Relaxed structures from a DFT study of the reaction O-SiH2(NHtBu)* + H2O → O-SiH2(OH)* + tBuNH2 (co-reactant's ligand exchange; following O-H* + SiH2(NHtBu)2 → O-SiH2(NHtBu)* + tBuNH2; the grafted Si is bonded to one O of the surface) on α-cristobalite SiO2(101) with 4.9 single silanols per nm²

They can include metastable forms and reference structures, such as a clean host or a free molecule. Learned potentials proposed many of the starting structures, and made any amorphous part.

A slab (C4H27NO64Si33), relaxed in r2SCAN+rVV10 with the first 40 atoms held:
129
Lattice="12.8567 0 0 -2.0524 12.6918 0 0 0 25" pbc="T T F"
H 7.08 2.814 6
H 3.353 5.987 6
H -0.375 9.16 6
H 8.755 12.333 6
H 1.73 0.184 6.474
H 10.859 3.357 6.474
H 7.132 6.53 6.474
H 3.405 9.703 6.474
O 5.86 1.102 7.332
O 2.133 4.275 7.332
O 11.262 7.448 7.332
O 7.535 10.621 7.332
Si 6.589 2.542 7.355
Si 2.862 5.715 7.355
Si -0.866 8.888 7.355
Si 8.264 12.061 7.355
Si 2.254 0.295 7.843
O 9.267 0.518 7.774
Si 11.383 3.467 7.843
O 5.539 3.691 7.774
Si 7.656 6.64 7.843
O 1.812 6.864 7.774
Si 3.929 9.813 7.843
O 10.941 10.037 7.774
O 0 2.816 7.898
O 9.129 5.989 7.898
O 5.402 9.162 7.898
O 1.675 12.335 7.898
Si 5.232 0.017 8.345
O 2.383 1.84 8.29
Si 1.505 3.19 8.345
O 11.512 5.013 8.29
Si 10.634 6.363 8.345
O 7.785 8.186 8.29
Si 6.907 9.536 8.345
O 4.058 11.358 8.29
O 7.806 2.577 8.414
O 4.078 5.75 8.414
O 0.351 8.923 8.414
O 9.481 12.096 8.414
Si 9.109 1.722 8.847
O 10.408 2.679 8.862
Si 5.377 4.891 8.853
O 6.679 5.848 8.864
Si 1.649 8.066 8.853
O 2.954 9.018 8.865
Si 10.776 11.237 8.852
O -0.774 12.188 8.865
O 5.271 0.632 9.836
O 1.538 3.83 9.824
O 10.671 7.01 9.82
O 6.9 10.161 9.835
O 8.939 1.153 10.346
O 5.187 4.308 10.349
O 10.536 10.672 10.345
O 1.447 7.498 10.352
O 0.125 2.125 11.227
O 9.177 5.354 11.199
O 1.76 11.656 11.249
Si 4.604 0.375 11.28
Si 0.882 3.557 11.266
Si 9.987 6.756 11.252
O 5.472 8.527 11.32
Si 6.268 9.94 11.302
O 3.585 1.589 11.597
O -0.16 4.742 11.609
O 8.979 7.966 11.591
O 5.276 11.16 11.667
Si 9.429 1.394 11.87
Si 5.664 4.508 11.885
Si 1.915 7.685 11.891
Si 11.06 10.842 11.868
O -0.327 10.204 12.005
O 10.89 0.765 12.131
O 7.143 3.909 12.123
O 3.386 7.062 12.119
O 9.556 2.963 12.231
Si 8.685 4.316 12.347
O 5.768 6.075 12.261
O 2.032 9.238 12.317
O -1.661 12.4 12.28
O 5.751 0.402 12.424
Si 12.444 1.104 12.373
O 2.042 3.581 12.394
O 11.139 6.735 12.388
Si 4.925 7.443 12.397
O 7.453 9.954 12.4
Si 1.19 10.623 12.371
Si 3.358 2.705 12.748
Si -0.396 5.874 12.745
O 8.358 0.657 12.821
O 4.627 3.707 12.837
O 0.87 6.876 12.828
Si 8.758 9.071 12.756
O 10.039 10.056 12.847
Si 5.071 12.313 12.787
O -0.181 1.806 13.829
O 8.903 5.017 13.806
O 1.327 11.321 13.821
O 5.061 8.052 13.904
H 0.724 1.761 14.168
O 3.019 1.964 14.159
H 9.803 4.968 14.156
O -0.732 5.155 14.169
H 5.959 8.22 14.218
O 8.419 8.327 14.163
O 4.957 11.652 14.246
H 3.342 1.06 14.266
H -0.405 4.257 14.291
H 8.698 7.409 14.253
H 1.954 10.844 14.455
H 3.591 9.434 14.806
H 1.862 7.756 15.212
H 0.656 9.042 15.367
N 3.138 10.104 15.429
Si 4.173 11.479 15.662
C 1.404 8.459 15.91
H 3.342 12.673 15.948
C 2.463 9.367 16.533
H 3.967 7.812 16.62
H 0.894 7.88 16.682
H 5.184 11.316 16.733
H 1.107 11.018 16.914
C 3.479 8.516 17.298
C 1.807 10.384 17.462
H 4.248 9.141 17.758
H 2.552 11.024 17.944
H 2.986 7.945 18.087
H 1.259 9.869 18.251

A slab (C4H27NO64Si33), relaxed in r2SCAN+rVV10 with the first 40 atoms held:
129
Lattice="12.8567 0 0 -2.0524 12.6918 0 0 0 25" pbc="T T F"
H 7.08 2.814 6
H 3.353 5.987 6
H -0.375 9.16 6
H 8.755 12.333 6
H 1.73 0.184 6.474
H 10.859 3.357 6.474
H 7.132 6.53 6.474
H 3.405 9.703 6.474
O 5.86 1.102 7.332
O 2.133 4.275 7.332
O 11.262 7.448 7.332
O 7.535 10.621 7.332
Si 6.589 2.542 7.355
Si 2.862 5.715 7.355
Si -0.866 8.888 7.355
Si 8.264 12.061 7.355
Si 2.254 0.295 7.843
O 9.267 0.518 7.774
Si 11.383 3.467 7.843
O 5.539 3.691 7.774
Si 7.656 6.64 7.843
O 1.812 6.864 7.774
Si 3.929 9.813 7.843
O 10.941 10.037 7.774
O 0 2.816 7.898
O 9.129 5.989 7.898
O 5.402 9.162 7.898
O 1.675 12.335 7.898
Si 5.232 0.017 8.345
O 2.383 1.84 8.29
Si 1.505 3.19 8.345
O 11.512 5.013 8.29
Si 10.634 6.363 8.345
O 7.785 8.186 8.29
Si 6.907 9.536 8.345
O 4.058 11.358 8.29
O 7.806 2.577 8.414
O 4.078 5.75 8.414
O 0.351 8.923 8.414
O 9.481 12.096 8.414
Si 10.775 11.238 8.848
Si 9.109 1.721 8.852
O 10.408 2.679 8.863
Si 5.378 4.893 8.856
O 6.681 5.848 8.863
Si 1.65 8.065 8.854
O 2.952 9.021 8.864
O -0.773 12.186 8.867
O 5.232 0.622 9.846
O 1.528 3.844 9.814
O 10.666 7.008 9.821
O 6.939 10.178 9.822
O 10.52 10.664 10.335
O 8.949 1.151 10.355
O 5.196 4.332 10.362
O 1.458 7.496 10.355
O 0.142 2.132 11.236
O 9.205 5.338 11.222
O 5.472 8.516 11.226
Si 4.602 0.412 11.318
Si 0.877 3.577 11.259
Si 9.993 6.753 11.258
Si 6.269 9.925 11.26
O 1.748 11.696 11.354
O -0.177 4.755 11.597
O 8.971 7.954 11.594
O 5.259 11.138 11.598
O 3.613 1.638 11.663
Si 9.438 1.372 11.885
Si 5.673 4.545 11.898
Si 1.926 7.686 11.895
Si 11.042 10.835 11.855
O -0.351 10.173 11.984
O 10.911 0.772 12.148
O 7.146 3.932 12.142
O 3.407 7.093 12.127
O 9.533 2.937 12.265
O 5.793 6.113 12.276
O 2.024 9.244 12.31
O -1.651 12.389 12.263
O 5.795 0.421 12.417
Si 12.471 1.104 12.382
O 2.044 3.641 12.369
Si 8.693 4.309 12.371
O 11.15 6.76 12.39
Si 4.949 7.485 12.37
O 7.425 9.936 12.391
Si 1.152 10.6 12.386
Si -0.393 5.883 12.741
Si 8.74 9.067 12.749
Si 5.081 12.263 12.748
O 8.384 0.588 12.827
Si 3.35 2.779 12.794
O 0.885 6.87 12.829
O 10.014 10.061 12.839
O 4.631 3.772 12.86
O -0.124 1.783 13.839
O 8.921 5.007 13.83
O 5.15 8.2 13.825
O 1.207 11.206 13.868
H 0.799 1.786 14.139
O 2.959 2.133 14.216
H 9.828 4.965 14.165
O -0.748 5.166 14.16
H 6.052 8.181 14.174
O 8.394 8.332 14.16
H 4.877 10.596 14.23
O 4.885 11.56 14.202
H -0.362 4.298 14.325
H 8.715 7.43 14.278
H 3.56 1.445 14.654
H 5.224 0.014 14.902
Si 1.253 11.624 15.437
N 4.425 0.26 15.486
H 6.596 1.802 15.629
H 5.16 2.836 15.707
H -0.081 12.088 15.879
H 1.662 10.437 16.229
C 5.77 2.126 16.268
C 4.94 0.924 16.719
H 4.593 12.291 16.9
H 3.103 2.046 16.984
H 6.197 2.642 17.13
C 3.768 12.653 17.517
C 3.754 1.385 17.559
H 3.16 0.537 17.911
H 3.195 11.79 17.864
H 6.241 0.463 18.392
H 4.108 1.926 18.437

A slab (C4H27NO64Si33), relaxed in r2SCAN+rVV10 with the first 40 atoms held:
129
Lattice="12.8567 0 0 -2.0524 12.6918 0 0 0 25" pbc="T T F"
H 7.08 2.814 6
H 3.353 5.987 6
H -0.375 9.16 6
H 8.755 12.333 6
H 1.73 0.184 6.474
H 10.859 3.357 6.474
H 7.132 6.53 6.474
H 3.405 9.703 6.474
O 5.86 1.102 7.332
O 2.133 4.275 7.332
O 11.262 7.448 7.332
O 7.535 10.621 7.332
Si 6.589 2.542 7.355
Si 2.862 5.715 7.355
Si -0.866 8.888 7.355
Si 8.264 12.061 7.355
Si 2.254 0.294 7.843
O 9.266 0.518 7.774
Si 11.383 3.467 7.843
O 5.539 3.691 7.774
Si 7.656 6.64 7.843
O 1.812 6.864 7.774
Si 3.929 9.813 7.843
O 10.942 10.037 7.774
O 0 2.816 7.898
O 9.129 5.989 7.898
O 5.402 9.162 7.898
O 1.675 12.335 7.898
Si 5.232 0.017 8.345
O 2.383 1.84 8.29
Si 1.505 3.19 8.345
O 11.512 5.013 8.29
Si 10.634 6.363 8.345
O 7.785 8.186 8.29
Si 6.907 9.536 8.345
O 4.058 11.358 8.29
O 7.806 2.577 8.414
O 4.078 5.75 8.414
O 0.351 8.923 8.414
O 9.48 12.096 8.414
Si 9.108 1.721 8.849
O 10.408 2.678 8.863
Si 5.377 4.891 8.854
O 6.678 5.848 8.864
Si 1.65 8.067 8.853
O 2.955 9.017 8.865
Si 10.777 11.238 8.852
O -0.774 12.19 8.865
O 5.272 0.639 9.831
O 1.535 3.83 9.825
O 10.666 7.009 9.821
O 6.901 10.164 9.834
O 8.936 1.149 10.347
O 10.549 10.669 10.346
O 5.187 4.309 10.351
O 1.446 7.507 10.355
O 0.105 2.139 11.231
O 9.173 5.359 11.21
O 1.755 11.663 11.236
Si 4.601 0.382 11.272
Si 0.875 3.564 11.267
Si 9.982 6.761 11.254
O 5.472 8.528 11.312
Si 6.263 9.944 11.298
O 3.579 1.596 11.583
O -0.156 4.759 11.609
O 8.977 7.974 11.593
O 5.264 11.161 11.656
Si 9.419 1.389 11.874
Si 5.659 4.509 11.888
Si 1.914 7.697 11.893
Si 11.062 10.852 11.872
O -0.325 10.22 12.035
O 10.881 0.764 12.14
O 7.138 3.913 12.132
O 3.384 7.073 12.122
O 9.545 2.959 12.231
O 5.762 6.076 12.262
O 2.035 9.25 12.322
O -1.664 12.412 12.272
O 5.748 0.411 12.412
Si 12.434 1.111 12.376
O 2.035 3.581 12.396
Si 8.681 4.315 12.354
O 11.136 6.746 12.389
Si 4.926 7.449 12.395
O 7.445 9.961 12.399
Si 1.199 10.641 12.375
Si 3.352 2.703 12.742
Si -0.397 5.888 12.746
O 8.349 0.647 12.823
O 4.618 3.709 12.836
O 0.867 6.893 12.832
Si 8.753 9.082 12.755
O 10.032 10.068 12.846
Si 5.056 12.308 12.783
O -0.185 1.805 13.834
O 8.906 5.009 13.815
O 1.364 11.356 13.815
O 5.065 8.064 13.898
O 3.017 1.948 14.147
H 3.322 1.034 14.23
H 0.723 1.761 14.166
H 9.81 4.964 14.157
O -0.737 5.172 14.17
H 5.962 8.207 14.227
O 8.412 8.343 14.164
O 4.915 11.648 14.233
H -0.389 4.284 14.308
H 8.715 7.434 14.271
H 2.013 10.899 14.445
H 3.356 9.272 14.774
H 0.676 8.919 15.172
H 1.871 7.634 15.406
N 3.1 10.026 15.412
Si 4.522 10.999 15.665
C 1.326 8.438 15.906
H 5.696 10.22 16.124
C 2.288 9.447 16.527
H 0.846 11.064 16.48
H 4.202 12.058 16.646
H 0.697 7.988 16.676
H 3.789 7.972 17.058
C 1.5 10.568 17.199
C 3.189 8.744 17.544
H 2.162 11.316 17.638
H 3.868 9.453 18.025
H 0.882 10.157 17.999
H 2.592 8.273 18.327

A slab (C4H27NO64Si33), relaxed in r2SCAN+rVV10 with the first 40 atoms held:
129
Lattice="12.8567 0 0 -2.0524 12.6918 0 0 0 25" pbc="T T F"
H 7.08 2.814 6
H 3.353 5.987 6
H -0.375 9.16 6
H 8.755 12.333 6
H 1.73 0.184 6.474
H 10.859 3.357 6.474
H 7.132 6.53 6.474
H 3.405 9.703 6.474
O 5.86 1.102 7.332
O 2.133 4.275 7.332
O 11.262 7.448 7.332
O 7.535 10.621 7.332
Si 6.589 2.542 7.355
Si 2.862 5.715 7.355
Si -0.866 8.888 7.355
Si 8.264 12.061 7.355
Si 2.254 0.295 7.843
O 9.267 0.518 7.774
Si 11.383 3.467 7.843
O 5.539 3.691 7.774
Si 7.656 6.64 7.843
O 1.812 6.864 7.774
Si 3.929 9.813 7.843
O 10.941 10.037 7.774
O 0 2.816 7.898
O 9.129 5.989 7.898
O 5.402 9.162 7.898
O 1.675 12.335 7.898
Si 5.232 0.017 8.345
O 2.383 1.84 8.29
Si 1.505 3.19 8.345
O 11.512 5.013 8.29
Si 10.634 6.363 8.345
O 7.785 8.186 8.29
Si 6.907 9.536 8.345
O 4.058 11.358 8.29
O 7.806 2.577 8.414
O 4.078 5.75 8.414
O 0.351 8.923 8.414
O 9.481 12.096 8.414
Si 9.109 1.722 8.847
O 10.408 2.679 8.862
Si 5.377 4.891 8.854
O 6.679 5.848 8.864
Si 1.649 8.066 8.853
O 2.954 9.018 8.865
Si 10.776 11.237 8.851
O -0.774 12.189 8.865
O 5.271 0.633 9.836
O 1.537 3.831 9.824
O 10.67 7.01 9.82
O 6.9 10.16 9.835
O 8.942 1.151 10.346
O 10.537 10.669 10.344
O 5.188 4.309 10.35
O 1.447 7.496 10.351
O 0.121 2.131 11.23
O 9.175 5.359 11.202
O 1.755 11.663 11.25
Si 4.603 0.379 11.28
Si 0.881 3.561 11.267
Si 9.986 6.759 11.253
O 5.47 8.531 11.322
Si 6.268 9.942 11.302
O 3.587 1.596 11.596
O -0.158 4.75 11.61
O 8.98 7.971 11.592
O 5.277 11.165 11.664
Si 9.431 1.395 11.869
Si 5.665 4.511 11.886
Si 1.916 7.687 11.889
Si 11.061 10.844 11.865
O -0.327 10.202 12.005
O 10.891 0.766 12.135
O 7.144 3.911 12.125
O 3.386 7.062 12.118
O 9.557 2.965 12.226
Si 8.685 4.317 12.348
O 5.77 6.079 12.26
O 2.037 9.241 12.308
O -1.657 12.402 12.271
O 5.751 0.405 12.424
Si 12.446 1.104 12.374
O 2.041 3.585 12.394
O 11.138 6.739 12.389
Si 4.924 7.446 12.398
O 7.452 9.957 12.401
Si 1.19 10.624 12.369
Si 3.359 2.711 12.748
Si -0.396 5.881 12.746
O 8.358 0.661 12.82
O 4.626 3.713 12.839
O 0.869 6.883 12.829
Si 8.759 9.077 12.756
O 10.038 10.062 12.847
Si 5.071 12.316 12.785
O -0.175 1.798 13.832
O 8.906 5.013 13.809
O 1.328 11.314 13.822
O 5.056 8.052 13.906
H 0.733 1.755 14.166
O 3.016 1.972 14.159
H 9.808 4.964 14.156
O -0.733 5.165 14.171
H 5.953 8.221 14.222
O 8.42 8.335 14.165
O 4.958 11.652 14.244
H 3.355 1.075 14.277
H -0.388 4.275 14.306
H 8.709 7.421 14.262
H 1.96 10.838 14.453
H 3.602 9.432 14.827
H 1.908 7.735 15.251
H 0.681 9.008 15.328
N 3.139 10.11 15.434
Si 4.162 11.497 15.655
C 1.418 8.453 15.912
H 3.319 12.689 15.913
C 2.445 9.394 16.539
H 0.891 7.891 16.685
H 3.966 7.863 16.718
H 5.163 11.36 16.739
H 1.052 11.031 16.831
C 3.45 8.582 17.358
C 1.747 10.427 17.418
H 4.198 9.23 17.818
H 2.468 11.096 17.899
H 2.944 8.03 18.151
H 1.187 9.928 18.209

A slab (C4H29NO65Si33), relaxed in r2SCAN+rVV10 with the first 40 atoms held:
132
Lattice="12.8567 0 0 -2.0524 12.6918 0 0 0 25" pbc="T T F"
H 7.08 2.814 6
H 3.353 5.987 6
H -0.375 9.16 6
H 8.755 12.333 6
H 1.73 0.184 6.474
H 10.859 3.357 6.474
H 7.132 6.53 6.474
H 3.405 9.703 6.474
O 5.86 1.102 7.332
O 2.133 4.275 7.332
O 11.262 7.448 7.332
O 7.535 10.621 7.332
Si 6.589 2.542 7.355
Si 2.862 5.715 7.355
Si -0.866 8.888 7.355
Si 8.264 12.061 7.355
Si 2.254 0.295 7.843
O 9.267 0.518 7.774
Si 11.383 3.467 7.843
O 5.539 3.691 7.774
Si 7.656 6.64 7.843
O 1.812 6.864 7.774
Si 3.929 9.813 7.843
O 10.941 10.037 7.774
O 0 2.816 7.898
O 9.129 5.989 7.898
O 5.402 9.162 7.898
O 1.675 12.335 7.898
Si 5.232 0.017 8.345
O 2.383 1.84 8.29
Si 1.505 3.19 8.345
O 11.512 5.013 8.29
Si 10.634 6.363 8.345
O 7.785 8.186 8.29
Si 6.907 9.536 8.345
O 4.058 11.358 8.29
O 7.806 2.577 8.414
O 4.078 5.75 8.414
O 0.351 8.923 8.414
O 9.481 12.096 8.414
Si 9.106 1.722 8.845
Si 5.381 4.893 8.846
Si 1.65 8.064 8.849
Si 10.775 11.237 8.849
O 10.409 2.675 8.864
O 6.679 5.853 8.861
O 2.951 9.022 8.865
O -0.773 12.186 8.867
O 1.552 3.808 9.834
O 10.692 7.019 9.815
O 6.921 10.179 9.827
O 5.217 0.617 9.85
O 8.906 1.154 10.341
O 5.222 4.301 10.336
O 1.465 7.468 10.34
O 10.526 10.655 10.334
O 9.279 5.306 11.187
Si 4.622 0.41 11.34
O 0.18 2.107 11.285
Si 0.939 3.537 11.3
Si 10.041 6.731 11.255
O 5.474 8.549 11.275
Si 6.294 9.944 11.292
O 1.773 11.691 11.392
O -0.117 4.718 11.632
O 8.997 7.906 11.611
O 3.631 1.623 11.725
O 5.312 11.16 11.683
Si 9.473 1.355 11.843
Si 5.747 4.54 11.849
Si 11.076 10.795 11.847
Si 1.968 7.647 11.866
O -0.31 10.142 11.941
O 10.931 0.691 11.989
O 7.215 3.908 12.081
O 3.444 7.028 12.084
O 9.621 2.916 12.235
O 5.884 6.117 12.176
Si 8.761 4.278 12.332
Si 4.979 7.44 12.347
O 2.088 9.209 12.264
O -1.622 12.343 12.286
O 5.832 0.438 12.414
Si 12.461 1.043 12.365
O 2.097 3.595 12.421
O 11.201 6.734 12.383
O 7.481 9.917 12.389
Si 1.188 10.55 12.38
O 8.443 0.619 12.84
Si 3.452 2.797 12.845
O 4.7 3.823 12.831
Si -0.342 5.864 12.75
O 0.933 6.856 12.826
Si 8.779 9.03 12.755
O 10.069 10.005 12.84
Si 5.121 12.32 12.795
O -0.239 1.679 13.85
O 8.97 4.983 13.791
O 5.119 8.035 13.862
O 1.216 11.054 13.924
H 9.869 4.934 14.144
O -0.687 5.174 14.188
H 6.022 8.186 14.172
O 8.43 8.305 14.171
H 8.707 7.386 14.264
O 4.97 11.667 14.259
H 0.334 1.158 14.442
O 3.378 2.252 14.35
H -0.287 4.314 14.36
H 1.958 10.635 14.494
H 2.762 1.544 14.615
H 3.712 9.397 14.745
H 0.179 12.169 14.716
O 1.742 0.211 15.161
H 2.293 7.498 15.175
H 0.915 8.601 15.281
N 3.204 10.014 15.383
Si 4.137 11.466 15.638
C 1.722 8.138 15.852
H 3.21 12.596 15.881
H 1.855 0.073 16.105
C 2.629 9.19 16.484
H 1.279 7.501 16.619
H 4.342 7.875 16.605
H 1.019 10.596 16.835
H 5.103 11.368 16.759
C 3.742 8.497 17.272
C 1.818 10.106 17.396
H 4.399 9.224 17.754
H 2.446 10.876 17.856
H 3.319 7.854 18.047
H 1.363 9.528 18.201

A slab (C4H29NO65Si33), relaxed in r2SCAN+rVV10 with the first 40 atoms held:
132
Lattice="12.8567 0 0 -2.0524 12.6918 0 0 0 25" pbc="T T F"
H 7.08 2.814 6
H 3.353 5.987 6
H -0.375 9.16 6
H 8.755 12.333 6
H 1.73 0.184 6.474
H 10.859 3.357 6.474
H 7.132 6.53 6.474
H 3.405 9.703 6.474
O 5.86 1.102 7.332
O 2.133 4.275 7.332
O 11.262 7.448 7.332
O 7.535 10.621 7.332
Si 6.589 2.542 7.355
Si 2.862 5.715 7.355
Si -0.866 8.888 7.355
Si 8.264 12.061 7.355
Si 2.254 0.295 7.843
O 9.267 0.518 7.774
Si 11.383 3.467 7.843
O 5.539 3.691 7.774
Si 7.656 6.64 7.843
O 1.812 6.864 7.774
Si 3.929 9.813 7.843
O 10.941 10.037 7.774
O 0 2.816 7.898
O 9.129 5.989 7.898
O 5.402 9.162 7.898
O 1.675 12.335 7.898
Si 5.232 0.017 8.345
O 2.383 1.84 8.29
Si 1.505 3.19 8.345
O 11.512 5.013 8.29
Si 10.634 6.363 8.345
O 7.785 8.186 8.29
Si 6.907 9.536 8.345
O 4.058 11.358 8.29
O 7.806 2.577 8.414
O 4.078 5.75 8.414
O 0.351 8.923 8.414
O 9.481 12.096 8.414
Si 9.108 1.723 8.849
Si 1.644 8.065 8.85
Si 10.778 11.239 8.846
O 10.409 2.678 8.863
Si 5.376 4.892 8.86
O 6.681 5.846 8.863
O 2.955 9.012 8.866
O -0.773 12.189 8.865
O 5.288 0.636 9.833
O 1.546 3.831 9.823
O 10.694 7.005 9.818
O 6.909 10.113 9.861
O 1.375 7.504 10.338
O 10.537 10.672 10.337
O 8.941 1.162 10.354
O 5.189 4.338 10.368
O 0.145 2.104 11.209
O 9.215 5.319 11.18
Si 10.02 6.723 11.245
O 1.829 11.601 11.216
Si 4.636 0.338 11.275
Si 0.901 3.535 11.265
Si 6.307 9.877 11.343
O 5.511 8.473 11.391
O 3.591 1.524 11.611
O -0.148 4.707 11.627
O 9.004 7.928 11.583
O 5.326 11.107 11.71
Si 11.098 10.84 11.843
Si 9.442 1.381 11.878
Si 5.66 4.503 11.913
O 3.374 6.988 11.941
Si 1.909 7.647 11.857
O -0.291 10.195 11.948
O 10.908 0.757 12.12
O 7.153 3.92 12.116
O 9.554 2.945 12.271
Si 8.695 4.31 12.344
O 2.049 9.19 12.322
Si 1.226 10.588 12.339
O -1.632 12.392 12.272
O 5.788 0.366 12.414
Si 12.465 1.091 12.361
O 2.065 3.542 12.388
O 5.734 6.048 12.376
O 11.163 6.709 12.386
Si 4.854 7.408 12.432
O 7.5 9.883 12.445
Si 8.84 9.035 12.748
O 8.39 0.621 12.833
Si 3.37 2.654 12.751
O 4.648 3.641 12.839
Si -0.377 5.845 12.756
O 0.894 6.839 12.831
O 10.091 10.047 12.83
Si 5.1 12.278 12.8
O -0.162 1.794 13.816
O 8.915 5.055 13.785
O 1.333 11.318 13.777
O 4.716 8.02 13.913
H 3.299 0.993 14.239
H 0.746 1.756 14.15
O 3.018 1.914 14.161
H 9.809 4.984 14.15
O -0.723 5.137 14.183
H 8.752 7.296 14.151
O 8.689 8.262 14.182
H -0.402 4.237 14.308
O 4.966 11.64 14.272
H 1.944 10.852 14.44
H 5.451 8.256 14.536
H 3.501 9.431 14.802
H 1.815 7.773 15.226
H 7.368 8.667 15.29
H 0.604 9.062 15.304
N 3.083 10.121 15.433
O 6.494 8.727 15.722
Si 4.151 11.464 15.668
C 1.329 8.493 15.888
H 6.41 9.637 16.025
H 3.371 12.68 15.99
C 2.365 9.412 16.531
H 0.789 7.934 16.654
H 3.87 7.862 16.716
H 5.17 11.251 16.734
H 0.998 11.073 16.821
C 3.348 8.578 17.354
C 1.678 10.453 17.409
H 4.096 9.21 17.838
H 2.404 11.106 17.902
H 2.82 8.022 18.132
H 1.102 9.958 18.192

A slab (C4H29NO65Si33), relaxed in r2SCAN+rVV10 with the first 40 atoms held:
132
Lattice="12.8567 0 0 -2.0524 12.6918 0 0 0 25" pbc="T T F"
H 7.08 2.814 6
H 3.353 5.987 6
H -0.375 9.16 6
H 8.755 12.333 6
H 1.73 0.184 6.474
H 10.859 3.357 6.474
H 7.132 6.53 6.474
H 3.405 9.703 6.474
O 5.86 1.102 7.332
O 2.133 4.275 7.332
O 11.262 7.448 7.332
O 7.535 10.621 7.332
Si 6.589 2.542 7.355
Si 2.862 5.715 7.355
Si -0.866 8.888 7.355
Si 8.264 12.061 7.355
Si 2.254 0.295 7.843
O 9.267 0.518 7.774
Si 11.383 3.467 7.843
O 5.539 3.691 7.774
Si 7.656 6.64 7.843
O 1.812 6.864 7.774
Si 3.929 9.813 7.843
O 10.941 10.037 7.774
O 0 2.816 7.898
O 9.129 5.989 7.898
O 5.402 9.162 7.898
O 1.675 12.335 7.898
Si 5.232 0.017 8.345
O 2.383 1.84 8.29
Si 1.505 3.19 8.345
O 11.512 5.013 8.29
Si 10.634 6.363 8.345
O 7.785 8.186 8.29
Si 6.907 9.536 8.345
O 4.058 11.358 8.29
O 7.806 2.577 8.414
O 4.078 5.75 8.414
O 0.351 8.923 8.414
O 9.481 12.096 8.414
Si 9.11 1.721 8.85
Si 1.65 8.063 8.847
O 10.408 2.68 8.863
Si 5.377 4.889 8.85
O 6.677 5.849 8.863
O 2.951 9.022 8.865
Si 10.78 11.238 8.855
O -0.773 12.192 8.864
O 5.207 0.631 9.843
O 1.523 3.874 9.797
O 10.674 7.014 9.818
O 6.898 10.186 9.828
O 5.201 4.279 10.336
O 1.462 7.45 10.329
O 8.957 1.149 10.353
O 10.588 10.667 10.354
O 0.174 2.156 11.23
Si 0.878 3.614 11.243
O 9.192 5.374 11.219
Si 4.599 0.452 11.33
Si 9.998 6.777 11.256
O 5.457 8.558 11.28
Si 6.265 9.963 11.293
O 1.758 11.733 11.412
O -0.197 4.773 11.582
O 8.992 7.993 11.584
O 3.604 1.671 11.695
O 5.27 11.171 11.695
Si 9.472 1.395 11.871
Si 5.701 4.518 11.858
Si 1.95 7.653 11.856
Si 11.096 10.859 11.883
O 10.942 0.791 12.129
O 7.169 3.899 12.115
O 5.848 6.1 12.147
O 3.423 7.034 12.1
O -0.298 10.216 12.091
O 9.581 2.967 12.221
O 2.084 9.218 12.214
O 2.062 3.727 12.328
Si 4.966 7.432 12.336
O -1.62 12.421 12.267
O 5.821 0.504 12.396
Si 12.498 1.132 12.378
Si 8.707 4.316 12.352
O 11.15 6.778 12.394
O 7.449 9.966 12.393
Si 1.239 10.583 12.433
Si -0.391 5.898 12.733
Si 8.766 9.1 12.747
O 8.425 0.636 12.838
Si 3.34 2.848 12.792
O 0.896 6.878 12.811
O 10.041 10.089 12.845
Si 5.09 12.352 12.789
O 4.652 3.802 12.855
O -0.112 1.829 13.829
O 8.92 4.995 13.82
O 5.15 7.997 13.855
O 1.466 11.049 13.966
H 0.811 1.856 14.132
O 2.882 2.279 14.225
H 9.822 4.946 14.167
O -0.726 5.183 14.158
H 6.057 8.124 14.166
O 8.413 8.357 14.154
H -0.348 4.31 14.313
H 8.767 7.471 14.288
O 4.849 11.777 14.272
H 2.178 10.525 14.494
H 3.484 1.666 14.734
H 3.63 9.047 14.742
H 1.978 12.459 14.852
H 5.296 0.61 15.05
H 0.979 8.541 15.29
O 4.394 0.515 15.375
H 2.268 7.331 15.406
N 3.342 9.792 15.378
Si 4.744 10.814 15.585
H 6.002 10.038 15.68
C 1.709 8.088 15.964
C 2.648 9.144 16.541
H 1.091 10.647 16.644
H 1.166 7.582 16.764
H 4.57 11.66 16.78
H 4.274 7.757 16.918
C 1.845 10.2 17.293
C 3.667 8.479 17.468
H 2.484 10.999 17.671
H 4.333 9.221 17.918
H 1.338 9.74 18.143
H 3.163 7.953 18.282
